Relaxed structures from a DFT study of Si on Sc's site paired with one Sc vacancy in ScSi (Cmcm)

They can include metastable forms and reference structures, such as a clean host or a free molecule. Learned potentials proposed many of the starting structures, and made any amorphous part.

A periodic cell (Sc46Si49), relaxed in r2SCAN:
95
Lattice="-7.9832 9.8915 0 7.9832 9.8915 0 7.9832 0 -10.9901" pbc="T T T"
Sc 7.955 11.341 -10.151
Sc 7.99 1.376 -10.087
Si 7.98 4.151 -10.062
Sc 5.993 6.316 -10.07
Sc 9.955 6.338 -10.061
Si 2.015 9.104 -10.09
Si 5.995 9.083 -10.062
Si 9.959 9.116 -10.092
Si 13.968 9.096 -10.084
Sc 4.028 11.306 -10.121
Sc 11.96 11.28 -10.09
Si 4.033 14.091 -10.077
Si 7.973 14.135 -10.069
Si 11.931 14.065 -10.097
Sc 5.981 16.202 -10.069
Sc 9.996 16.19 -10.086
Si 5.98 0.802 -8.263
Sc 5.978 3.571 -8.255
Sc 0.014 8.52 -8.261
Sc 4.004 8.522 -8.263
Sc 7.979 8.534 -8.258
Sc 11.957 8.523 -8.264
Si 2.019 10.696 -8.265
Si 6.001 10.715 -8.271
Si 9.954 10.714 -8.277
Sc 2.007 13.469 -8.254
Si 4.005 5.74 -8.241
Si 7.976 5.749 -8.233
Sc 5.996 13.487 -8.222
Sc 9.966 13.481 -8.234
Si 3.972 15.637 -8.23
Si 7.997 15.643 -8.222
Sc 3.983 1.371 -6.43
Si 3.997 4.146 -6.408
Si 7.979 4.148 -6.41
Sc 2.018 6.333 -6.38
Sc 5.988 6.331 -6.404
Si -1.997 9.084 -6.442
Si 2.011 9.097 -6.432
Si 5.992 9.101 -6.416
Si 9.968 9.099 -6.424
Sc 0.009 11.264 -6.44
Sc 3.999 11.268 -6.415
Sc 7.984 11.273 -6.398
Si 3.985 14.037 -6.4
Si 7.995 14.041 -6.393
Sc 1.981 16.223 -6.406
Sc 5.986 16.213 -6.399
Sc 5.995 3.552 -4.575
Si 0.007 5.747 -4.574
Si 4.011 5.729 -4.559
Sc 0.014 8.508 -4.614
Sc 3.997 8.507 -4.577
Sc 7.982 8.502 -4.571
Si -1.99 10.651 -4.631
Si 2.002 10.693 -4.581
Si 5.986 10.683 -4.574
Si 9.984 10.679 -4.582
Sc 1.97 13.458 -4.569
Sc 5.982 13.461 -4.562
Si -0.018 15.623 -4.568
Si 3.993 15.626 -4.568
Sc 3.982 18.388 -4.606
Sc 2.036 3.558 -4.54
Sc -1.989 6.306 -2.754
Si -1.991 9.059 -2.797
Si 1.991 9.09 -2.759
Sc -3.962 11.258 -2.77
Sc -0.008 11.256 -2.781
Sc 3.987 11.271 -2.75
Si 2.005 18.975 -2.755
Si 0.015 4.144 -2.747
Si 4.05 4.134 -2.675
Sc 2 6.318 -2.737
Sc 5.99 6.274 -2.686
Si 5.985 9.09 -2.745
Sc 7.987 11.262 -2.746
Si 0.014 14.052 -2.683
Si 3.945 14.057 -2.716
Sc 1.989 16.166 -2.712
Si -1.942 12.929 -1.645
Si -1.993 10.581 -0.951
Sc -1.972 3.575 -0.916
Sc 1.972 3.574 -0.89
Si -0.004 5.742 -0.912
Si 3.966 5.777 -0.882
Sc -3.982 8.511 -0.925
Sc -0.002 8.517 -0.929
Sc 3.977 8.518 -0.918
Si -5.97 10.696 -0.93
Si 1.984 10.682 -0.936
Si 5.981 10.693 -0.921
Si 4.006 15.631 -0.914
Si 0.006 15.675 -0.884
Sc 0.011 18.405 -0.918

A periodic cell (Sc46Si49), relaxed in r2SCAN:
95
Lattice="-7.9832 9.8915 0 7.9832 9.8915 0 7.9832 0 -10.9901" pbc="T T T"
Sc 7.988 1.385 -10.08
Si 3.988 4.145 -10.07
Si 7.975 4.165 -10.067
Sc 5.985 6.338 -10.062
Sc 9.957 6.348 -10.068
Si 2.004 9.115 -10.088
Si 5.993 9.114 -10.061
Si 9.974 9.11 -10.079
Si 13.985 9.086 -10.079
Sc 4.005 11.307 -10.109
Sc 11.998 11.26 -10.078
Si 4.042 14.081 -10.089
Si 7.939 14.092 -10.074
Sc 5.994 16.189 -10.07
Sc 9.999 16.236 -10.07
Si 5.993 0.798 -8.251
Sc 3.994 8.524 -8.263
Sc 11.975 8.508 -8.265
Sc 7.98 8.554 -8.255
Si 2.016 10.704 -8.258
Si 6.034 10.677 -8.262
Si 9.926 10.672 -8.276
Sc 2.003 13.475 -8.259
Sc 9.954 13.46 -8.265
Sc 5.987 3.571 -8.245
Si 3.992 5.742 -8.238
Si 7.976 5.755 -8.233
Sc 0.019 8.524 -8.249
Sc 6.005 13.465 -8.227
Si 3.977 15.626 -8.241
Si 8.01 15.641 -8.238
Sc 3.982 1.368 -6.44
Si 3.981 4.145 -6.416
Si 7.982 4.151 -6.41
Sc 2.01 6.325 -6.395
Sc 5.983 6.33 -6.407
Si -1.994 9.079 -6.437
Si 2.011 9.103 -6.421
Si 5.976 9.101 -6.415
Si 9.985 9.105 -6.426
Sc 0.011 11.268 -6.431
Sc 3.999 11.268 -6.417
Sc 7.986 11.265 -6.388
Si 3.989 14.035 -6.41
Si 7.994 14.037 -6.41
Sc 1.986 16.221 -6.405
Sc 5.991 16.204 -6.413
Sc 5.981 3.549 -4.591
Si 4.002 5.729 -4.565
Si 0.003 5.753 -4.574
Sc 0.011 8.508 -4.609
Sc 3.994 8.503 -4.573
Sc 7.983 8.502 -4.568
Si -1.996 10.652 -4.631
Si 2.004 10.692 -4.583
Si 5.984 10.684 -4.577
Si 9.982 10.685 -4.587
Sc 1.972 13.458 -4.557
Sc 5.985 13.461 -4.572
Si -0.009 15.634 -4.575
Si 3.988 15.631 -4.58
Sc 3.986 18.393 -4.606
Sc 2.019 3.565 -4.548
Sc -2 6.315 -2.758
Si -2.003 9.075 -2.789
Sc -3.978 11.254 -2.778
Sc -0.011 11.262 -2.784
Sc 7.983 11.271 -2.751
Si 2.005 18.986 -2.755
Si 4.019 4.134 -2.689
Si 0.004 4.157 -2.744
Sc 1.993 6.335 -2.728
Sc 5.989 6.276 -2.702
Si 2.003 9.104 -2.748
Si 5.987 9.085 -2.749
Sc 3.989 11.265 -2.734
Si -0.037 14.029 -2.691
Si 3.976 14.04 -2.738
Sc 1.995 16.214 -2.732
Si -1.999 12.934 -1.7
Sc -1.994 3.574 -0.911
Sc 1.962 3.583 -0.892
Si -0.017 5.761 -0.912
Si 3.969 5.772 -0.888
Sc -3.988 8.535 -0.916
Sc 3.99 8.513 -0.908
Sc -0.002 8.566 -0.914
Si -1.933 10.601 -0.941
Si -5.977 10.71 -0.93
Si 1.946 10.675 -0.897
Si 5.993 10.683 -0.92
Sc 2.003 13.452 -0.887
Si 4.001 15.641 -0.908
Si 0.022 15.662 -0.882
Sc 0.014 18.409 -0.927

A periodic cell (Sc46Si49), relaxed in r2SCAN:
95
Lattice="-7.9832 9.8915 0 7.9832 9.8915 0 7.9832 0 -10.9901" pbc="T T T"
Si 7.927 14.024 -10.158
Sc 7.991 1.378 -10.083
Si 8.033 4.164 -10.117
Sc 5.983 6.303 -10.079
Sc 9.988 6.273 -10.121
Si 2.004 9.088 -10.075
Si 9.972 9.082 -10.079
Si 13.976 9.088 -10.088
Sc 4.003 11.254 -10.053
Sc 7.956 11.257 -10.064
Sc 11.974 11.26 -10.088
Si 11.962 14.034 -10.086
Si 3.979 14.051 -10.149
Sc 5.988 16.164 -10.148
Sc 9.979 16.207 -10.096
Si 5.986 9.056 -10.036
Si 5.992 0.789 -8.259
Sc 5.996 3.568 -8.271
Si 3.988 5.745 -8.259
Si 7.985 5.733 -8.265
Sc -0.002 8.505 -8.256
Sc 11.979 8.5 -8.262
Si 1.993 10.691 -8.252
Si 9.978 10.677 -8.252
Sc 5.983 13.441 -8.26
Sc 9.941 13.448 -8.294
Sc 2.024 13.457 -8.264
Si 4.013 15.621 -8.265
Si 7.967 15.618 -8.275
Sc 3.981 8.506 -8.219
Sc 7.996 8.495 -8.227
Si 5.985 10.649 -8.203
Sc 1.977 6.332 -6.453
Sc 3.994 1.38 -6.436
Si 3.983 4.148 -6.439
Si 7.993 4.144 -6.433
Sc 5.992 6.32 -6.434
Si -1.997 9.1 -6.417
Si 1.983 9.095 -6.401
Si 5.992 9.083 -6.391
Si 9.994 9.098 -6.409
Sc -0.004 11.267 -6.419
Sc 3.986 11.262 -6.394
Sc 7.995 11.261 -6.403
Si 3.999 14.038 -6.423
Si 7.981 14.036 -6.426
Sc 2.013 16.221 -6.427
Sc 5.99 16.221 -6.429
Sc 2.012 3.588 -4.598
Sc 5.982 3.594 -4.611
Si -0.011 5.739 -4.593
Si 3.98 5.75 -4.611
Sc -0.01 8.521 -4.571
Sc 3.981 8.518 -4.572
Sc 8.004 8.522 -4.569
Si -2.006 10.714 -4.562
Si 1.975 10.694 -4.568
Si 5.998 10.691 -4.571
Si 10.007 10.713 -4.557
Sc 1.988 13.468 -4.579
Sc 6 13.461 -4.578
Si 0.022 15.636 -4.603
Si 4.002 15.639 -4.601
Sc 3.999 18.424 -4.575
Si 4.005 4.241 -2.763
Sc -1.999 6.315 -2.763
Sc 5.996 6.308 -2.763
Si -2 9.083 -2.77
Si 3.998 14.041 -2.772
Si -0.037 14.09 -2.756
Sc 2.023 16.228 -2.772
Si 0.046 4.172 -2.737
Sc 1.982 6.296 -2.747
Si 1.98 9.103 -2.743
Si 5.994 9.094 -2.749
Sc -3.959 11.34 -2.681
Sc -0.033 11.304 -2.712
Sc 3.988 11.266 -2.746
Sc 8.001 11.278 -2.744
Si 2.019 19.006 -2.741
Si 3.988 5.782 -0.958
Sc 2.023 13.463 -0.952
Si 0.029 15.666 -0.96
Sc -2.017 3.573 -0.927
Si -0.011 5.737 -0.929
Sc -3.987 8.515 -0.914
Sc -0.006 8.509 -0.918
Sc 3.984 8.512 -0.925
Si -1.995 10.58 -0.89
Si -5.973 10.681 -0.907
Si 1.981 10.694 -0.913
Si 5.997 10.691 -0.922
Si 3.999 15.632 -0.931
Sc 0.018 18.408 -0.925
Si -2.047 12.928 -0.201

A periodic cell (Sc46Si49), relaxed in r2SCAN:
95
Lattice="-7.9832 9.8915 0 7.9832 9.8915 0 7.9832 0 -10.9901" pbc="T T T"
Sc 7.979 1.369 -10.065
Si 4.002 4.144 -10.052
Si 7.975 4.144 -10.052
Sc 9.964 6.33 -10.066
Si 2 9.099 -10.069
Si 5.989 9.079 -10.053
Si 9.978 9.099 -10.069
Si 13.972 9.072 -10.071
Sc 3.995 11.273 -10.056
Sc 7.983 11.273 -10.056
Sc 11.981 11.261 -10.065
Si 4.028 14.057 -10.101
Si 7.949 14.057 -10.101
Sc 5.989 16.175 -10.089
Sc 9.997 16.221 -10.066
Sc 5.989 6.312 -10.039
Si 3.982 15.617 -8.254
Si 7.996 15.617 -8.254
Si 5.989 0.791 -8.227
Sc 5.989 3.562 -8.23
Si 3.982 5.726 -8.213
Si 7.996 5.726 -8.213
Sc 0.001 8.508 -8.238
Sc 3.993 8.508 -8.229
Sc 7.984 8.508 -8.229
Sc 11.976 8.508 -8.238
Si 1.997 10.687 -8.234
Si 5.989 10.683 -8.24
Si 9.98 10.687 -8.234
Sc 1.997 13.465 -8.233
Sc 5.989 13.454 -8.237
Sc 9.98 13.465 -8.233
Sc 3.994 1.381 -6.411
Si 4.028 4.165 -6.366
Si 7.949 4.165 -6.366
Sc 1.98 6.33 -6.401
Sc 5.989 6.284 -6.378
Si -1.994 9.078 -6.414
Si 1.995 9.099 -6.398
Si 5.989 9.072 -6.396
Si 9.983 9.099 -6.398
Sc 0 11.272 -6.411
Sc 3.998 11.261 -6.402
Sc 7.979 11.26 -6.402
Si 4.002 14.036 -6.415
Si 7.975 14.036 -6.415
Sc 2.014 16.221 -6.401
Sc 5.989 16.203 -6.428
Sc 1.951 3.577 -4.582
Si -0.021 5.755 -4.58
Si 3.961 5.757 -4.583
Sc -0.009 8.534 -4.579
Sc 3.988 8.504 -4.563
Sc 7.99 8.504 -4.564
Si -1.994 10.709 -4.598
Si 2.002 10.703 -4.574
Si 5.989 10.67 -4.569
Si 9.976 10.703 -4.574
Sc 2.044 13.469 -4.582
Sc 5.989 13.457 -4.573
Si 0.033 15.649 -4.583
Si 4.015 15.647 -4.58
Sc 4.003 18.426 -4.579
Si -0.007 4.16 -2.739
Si 3.943 4.189 -2.738
Sc 5.989 6.216 -2.738
Sc -1.995 6.338 -2.739
Sc 1.967 6.347 -2.739
Si -1.994 9.125 -2.738
Si 1.989 9.11 -2.739
Si 5.989 9.071 -2.739
Sc -4.006 11.261 -2.739
Sc 0.017 11.261 -2.739
Sc 4.004 11.268 -2.738
Sc 7.974 11.268 -2.739
Si -1.995 13.036 -2.735
Si 0.05 14.081 -2.738
Si 4.001 14.051 -2.738
Sc 2.027 16.239 -2.738
Si 2.006 19.001 -2.739
Sc -1.994 3.566 -0.904
Sc 1.95 3.577 -0.895
Si -3.968 5.755 -0.897
Si -0.021 5.755 -0.897
Si 3.961 5.758 -0.893
Sc -3.98 8.534 -0.898
Sc -0.009 8.534 -0.898
Sc 3.988 8.504 -0.913
Si -5.99 10.703 -0.903
Si -1.995 10.71 -0.879
Si 2.001 10.703 -0.903
Si 5.989 10.67 -0.907
Sc 2.044 13.469 -0.895
Si 0.033 15.649 -0.893
Sc 0.007 18.396 -0.913

A periodic cell (Sc46Si49), relaxed in r2SCAN:
95
Lattice="-7.9832 9.8915 0 7.9832 9.8915 0 7.9832 0 -10.9901" pbc="T T T"
Sc 7.986 1.385 -10.086
Si 4.005 4.157 -10.063
Si 7.97 4.164 -10.073
Sc 5.998 6.313 -10.074
Sc 9.952 6.339 -10.051
Si 2.017 9.121 -10.091
Si 5.995 9.081 -10.062
Si 9.963 9.11 -10.095
Si 13.967 9.086 -10.084
Sc 4.033 11.32 -10.125
Sc 7.951 11.31 -10.119
Sc 11.973 11.269 -10.079
Si 4.048 14.107 -10.091
Si 7.945 14.093 -10.079
Sc 5.983 16.192 -10.083
Sc 10.01 16.238 -10.064
Si 5.99 0.793 -8.256
Sc 0.018 8.52 -8.267
Sc 4.003 8.531 -8.26
Sc 7.976 8.531 -8.25
Sc 11.962 8.521 -8.255
Si 2.021 10.708 -8.267
Si 5.99 10.709 -8.261
Si 9.958 10.709 -8.257
Sc 2.01 13.47 -8.252
Sc 9.973 13.471 -8.261
Sc 5.992 3.564 -8.237
Si 4.007 5.748 -8.231
Si 7.975 5.751 -8.232
Sc 5.989 13.478 -8.212
Si 3.975 15.637 -8.234
Si 8.003 15.638 -8.233
Sc 3.988 1.378 -6.427
Si 7.987 4.148 -6.409
Si 4.009 4.15 -6.402
Sc 2.018 6.316 -6.41
Sc 5.986 6.321 -6.39
Si -1.987 9.078 -6.436
Si 2.01 9.091 -6.415
Si 5.983 9.093 -6.408
Si 9.968 9.108 -6.424
Sc 0.013 11.26 -6.434
Sc 3.994 11.267 -6.405
Sc 7.979 11.277 -6.401
Si 3.981 14.036 -6.403
Si 7.99 14.047 -6.395
Sc 1.981 16.222 -6.397
Sc 5.995 16.203 -6.397
Sc 6.002 3.543 -4.577
Sc 0.02 8.497 -4.605
Sc 3.988 8.496 -4.571
Sc 7.984 8.508 -4.571
Si -1.989 10.646 -4.629
Si 1.999 10.687 -4.586
Si 5.984 10.673 -4.572
Si 9.977 10.696 -4.587
Sc 1.969 13.459 -4.555
Sc 5.981 13.454 -4.572
Si -0.006 15.626 -4.565
Si 3.986 15.638 -4.584
Sc 3.982 18.401 -4.608
Sc 2.026 3.599 -4.54
Si 0.052 5.723 -4.549
Si 3.977 5.708 -4.546
Sc -2.016 6.297 -2.766
Si -1.987 9.051 -2.797
Si 1.993 9.117 -2.756
Sc -3.977 11.269 -2.783
Sc -0.009 11.263 -2.779
Sc 3.99 11.271 -2.75
Si 2.005 18.995 -2.757
Si 0.001 4.149 -2.747
Si 4.037 4.16 -2.678
Sc 6.008 6.266 -2.687
Si 5.982 9.074 -2.746
Sc 7.981 11.275 -2.75
Si -0.025 14.03 -2.686
Si 3.975 14.044 -2.746
Sc 2.002 16.224 -2.733
Si -1.994 12.923 -1.677
Si -1.99 10.583 -0.956
Sc -2.001 3.565 -0.926
Sc 1.973 3.615 -0.905
Si 0.029 5.726 -0.943
Si -3.974 5.753 -0.91
Si 3.902 5.767 -0.915
Sc -3.983 8.531 -0.929
Sc 0.006 8.518 -0.933
Sc 3.972 8.512 -0.919
Si -5.973 10.714 -0.931
Si 1.986 10.708 -0.93
Si 5.984 10.678 -0.923
Sc 2.027 13.478 -0.883
Si 0.031 15.672 -0.881
Sc 0.017 18.415 -0.919

A periodic cell (Sc46Si49), relaxed in r2SCAN:
95
Lattice="-7.9832 9.8915 0 7.9832 9.8915 0 7.9832 0 -10.9901" pbc="T T T"
Sc 7.983 1.369 -10.084
Si 4.001 4.15 -10.062
Si 7.973 4.146 -10.05
Sc 5.992 6.323 -10.052
Sc 9.964 6.329 -10.078
Si 2.005 9.103 -10.088
Si 5.994 9.096 -10.075
Si 9.982 9.106 -10.076
Si 13.977 9.079 -10.082
Sc 4.006 11.277 -10.081
Sc 7.984 11.269 -10.069
Sc 11.984 11.264 -10.087
Si 4.033 14.064 -10.117
Si 7.946 14.057 -10.122
Sc 5.994 16.175 -10.11
Sc 9.99 16.22 -10.091
Sc 0.007 8.517 -8.255
Si 2.004 10.693 -8.251
Sc 2.011 13.47 -8.252
Sc 9.961 13.458 -8.261
Si 3.993 15.627 -8.27
Si 7.986 15.624 -8.275
Si 5.992 0.811 -8.232
Sc 5.988 3.57 -8.223
Si 7.989 5.736 -8.213
Si 3.996 5.764 -8.244
Sc 3.995 8.523 -8.25
Sc 7.992 8.512 -8.237
Sc 11.983 8.521 -8.25
Si 5.993 10.681 -8.248
Si 9.989 10.692 -8.24
Sc 5.991 13.456 -8.248
Sc 4.012 1.414 -6.379
Si 3.896 4.174 -6.435
Sc 1.962 6.332 -6.435
Si 5.992 9.047 -6.409
Si -1.986 9.091 -6.431
Si 2.001 9.105 -6.415
Si 9.994 9.106 -6.407
Sc 0.011 11.272 -6.423
Sc 4.004 11.258 -6.411
Sc 7.983 11.255 -6.409
Si 4.01 14.039 -6.428
Si 7.97 14.036 -6.428
Si 0.025 14.051 -6.382
Sc 2.037 16.227 -6.42
Sc 5.993 16.212 -6.434
Sc 5.977 6.202 -6.316
Sc 1.952 3.577 -4.58
Si -0.022 5.744 -4.588
Si 3.859 5.784 -4.573
Sc 0.005 8.521 -4.584
Sc 3.988 8.502 -4.576
Sc 8 8.49 -4.579
Si 5.994 10.649 -4.581
Si -1.967 10.658 -4.577
Si 1.998 10.696 -4.578
Si 9.99 10.695 -4.574
Sc 5.991 13.442 -4.591
Sc 2.053 13.475 -4.576
Si 0.095 15.636 -4.582
Si 4.027 15.64 -4.588
Sc 4.018 18.432 -4.581
Si 5.405 3.633 -4.515
Sc 5.973 6.117 -2.831
Si 5.993 9.042 -2.753
Sc -3.955 11.328 -2.772
Sc -0.009 11.297 -2.751
Si 0.032 14.073 -2.773
Si -0.026 4.143 -2.747
Si 3.861 4.194 -2.691
Sc -1.989 6.316 -2.743
Sc 1.934 6.34 -2.723
Si -1.985 9.097 -2.738
Si 1.992 9.11 -2.746
Sc 4.007 11.256 -2.748
Sc 7.978 11.253 -2.748
Si 4.022 14.039 -2.748
Sc 2.054 16.228 -2.744
Si 2.015 19.001 -2.749
Si 0.014 15.608 -0.952
Sc -1.992 3.551 -0.9
Sc 1.938 3.569 -0.903
Si -3.965 5.742 -0.906
Si -0.026 5.738 -0.898
Si 3.983 5.759 -0.916
Sc -3.976 8.524 -0.918
Sc -0.001 8.518 -0.914
Sc 3.99 8.508 -0.919
Si -5.972 10.698 -0.926
Si -1.988 10.682 -0.925
Si 1.99 10.703 -0.921
Si 5.993 10.654 -0.927
Sc 2.037 13.475 -0.926
Sc 0.01 18.379 -0.926

A periodic cell (Sc46Si49), relaxed in r2SCAN:
95
Lattice="-7.9832 9.8915 0 7.9832 9.8915 0 7.9832 0 -10.9901" pbc="T T T"
Sc 7.986 1.386 -10.082
Si 3.99 4.155 -10.064
Si 7.977 4.158 -10.064
Sc 5.969 6.302 -10.058
Si 2.017 9.122 -10.088
Si 6 9.066 -10.057
Si 9.964 9.133 -10.09
Si 13.962 9.074 -10.081
Sc 4.04 11.324 -10.124
Sc 7.952 11.316 -10.122
Sc 11.968 11.274 -10.082
Si 4.054 14.092 -10.082
Si 7.962 14.098 -10.079
Sc 6.005 16.179 -10.074
Sc 10.009 16.24 -10.068
Si 5.983 0.789 -8.262
Si 8.031 5.725 -8.257
Sc 0.019 8.523 -8.265
Sc 4.001 8.531 -8.257
Sc 7.991 8.515 -8.262
Sc 11.95 8.508 -8.265
Si 2.021 10.712 -8.264
Si 5.996 10.701 -8.266
Si 9.958 10.703 -8.264
Sc 2.01 13.506 -8.266
Si 3.922 15.609 -8.256
Sc 5.983 3.562 -8.245
Si 3.998 5.75 -8.226
Sc 6 13.475 -8.222
Sc 9.973 13.477 -8.245
Si 8.009 15.641 -8.231
Sc 3.983 1.37 -6.432
Si 3.997 4.147 -6.402
Si 7.974 4.155 -6.409
Sc 2.013 6.331 -6.394
Sc 5.998 6.321 -6.415
Si -2.002 9.078 -6.446
Si 2.009 9.111 -6.43
Si 5.998 9.092 -6.418
Si 9.968 9.095 -6.434
Sc 0.006 11.27 -6.441
Sc 3.999 11.277 -6.412
Sc 7.985 11.268 -6.407
Si 3.992 14.045 -6.405
Si 7.995 14.039 -6.401
Sc 1.981 16.209 -6.371
Sc 5.978 16.205 -6.426
Sc 5.987 3.545 -4.568
Sc 2.022 3.562 -4.555
Si -0.003 5.747 -4.58
Si 4.007 5.737 -4.565
Sc 0.01 8.508 -4.618
Sc 3.995 8.51 -4.584
Sc 7.983 8.506 -4.568
Si -1.995 10.647 -4.631
Si 1.996 10.695 -4.592
Si 5.99 10.677 -4.579
Si 9.979 10.692 -4.582
Sc 5.99 13.454 -4.578
Si -0.016 15.623 -4.558
Si 3.995 15.637 -4.576
Sc 3.983 18.398 -4.603
Sc 1.966 13.453 -4.536
Sc 1.988 6.322 -2.753
Si -1.988 9.054 -2.793
Si 1.989 9.092 -2.752
Sc -3.969 11.267 -2.773
Sc -0.021 11.26 -2.772
Sc 3.993 11.265 -2.753
Si 2.004 18.993 -2.752
Si -0.004 4.155 -2.741
Si 4.031 4.164 -2.689
Sc -1.986 6.3 -2.749
Sc 5.977 6.268 -2.674
Si 5.983 9.084 -2.744
Sc 7.982 11.272 -2.744
Si -0.044 14.035 -2.682
Si 3.989 14.04 -2.746
Sc 2.004 16.221 -2.734
Si -2.015 12.929 -1.589
Sc -2.001 3.564 -0.906
Sc 1.972 3.616 -0.886
Si -3.975 5.75 -0.914
Si 0.029 5.725 -0.885
Si 3.893 5.766 -0.859
Sc -3.983 8.526 -0.923
Sc 0.008 8.512 -0.923
Sc 3.971 8.514 -0.92
Si -1.988 10.571 -0.945
Si -5.971 10.713 -0.928
Si 1.984 10.706 -0.929
Si 5.984 10.677 -0.915
Sc 2.026 13.477 -0.902
Si 0.03 15.675 -0.889
Sc 0.016 18.414 -0.913

A periodic cell (Sc46Si49), relaxed in r2SCAN:
95
Lattice="-7.9832 9.8915 0 7.9832 9.8915 0 7.9832 0 -10.9901" pbc="T T T"
Sc 7.99 1.376 -10.078
Si 7.979 4.152 -10.068
Sc 9.954 6.337 -10.079
Si 2.014 9.104 -10.088
Si 5.992 9.084 -10.053
Si 9.962 9.114 -10.086
Si 13.968 9.092 -10.076
Sc 4.026 11.308 -10.116
Sc 7.956 11.322 -10.117
Sc 11.965 11.277 -10.079
Si 4.031 14.09 -10.086
Si 7.998 14.093 -10.051
Sc 5.985 16.195 -10.059
Sc 10.003 16.195 -10.059
Si 3.95 4.174 -10.035
Sc 5.994 6.317 -10.049
Si 5.982 0.806 -8.257
Sc 0.014 8.509 -8.26
Sc 4.002 8.518 -8.254
Sc 7.982 8.525 -8.254
Sc 11.957 8.513 -8.263
Si 2.018 10.694 -8.262
Si 5.995 10.717 -8.261
Si 9.959 10.684 -8.263
Sc 2.005 13.467 -8.256
Sc 6.009 3.577 -8.236
Si 4.004 5.744 -8.227
Si 7.99 5.746 -8.231
Sc 5.97 13.487 -8.214
Si 3.962 15.633 -8.236
Si 8.008 15.631 -8.235
Sc 3.976 1.38 -6.438
Si 7.986 4.145 -6.402
Si 3.948 4.171 -6.429
Sc 2.012 6.294 -6.405
Sc 5.998 6.331 -6.41
Si -1.999 9.084 -6.445
Si 2.008 9.096 -6.425
Si 5.993 9.102 -6.418
Si 9.97 9.103 -6.43
Sc 0.01 11.261 -6.437
Sc 3.992 11.268 -6.41
Sc 7.992 11.282 -6.413
Si 3.977 14.035 -6.4
Si 8.041 14.064 -6.424
Sc 1.983 16.213 -6.389
Sc 5.985 16.21 -6.421
Sc 5.981 3.553 -4.587
Si -0.005 5.737 -4.583
Si 4.015 5.729 -4.569
Sc 0.007 8.502 -4.611
Sc 3.997 8.503 -4.58
Sc 7.985 8.51 -4.579
Si -2.002 10.653 -4.638
Si 1.998 10.681 -4.588
Si 5.996 10.684 -4.583
Si 9.979 10.695 -4.596
Sc 5.995 13.463 -4.593
Si -0.01 15.626 -4.565
Si 3.991 15.636 -4.579
Sc 3.981 18.4 -4.612
Sc 2.023 3.572 -4.529
Sc 1.971 13.451 -4.546
Sc -1.998 6.309 -2.762
Si -1.998 9.065 -2.797
Si 1.989 9.088 -2.761
Sc -3.972 11.258 -2.775
Sc -0.021 11.259 -2.784
Sc 3.996 11.265 -2.755
Si 2.004 18.981 -2.752
Si 0 4.147 -2.745
Si 4.025 4.144 -2.693
Sc 1.992 6.329 -2.723
Sc 5.99 6.279 -2.694
Si 5.989 9.089 -2.748
Sc 7.982 11.265 -2.744
Si -0.037 14.036 -2.694
Si 3.991 14.039 -2.746
Sc 1.998 16.219 -2.738
Si -1.997 12.934 -1.645
Sc -2.002 3.571 -0.902
Sc 1.969 3.577 -0.897
Si -3.965 5.74 -0.906
Si -0.019 5.75 -0.914
Si 3.972 5.779 -0.889
Sc -3.981 8.516 -0.92
Sc -0.007 8.529 -0.928
Sc 3.979 8.521 -0.917
Si -1.991 10.586 -0.945
Si -5.973 10.697 -0.927
Si 1.985 10.71 -0.922
Si 5.984 10.684 -0.914
Sc 2.024 13.473 -0.913
Si 0.014 15.66 -0.879
Sc 0.012 18.405 -0.913
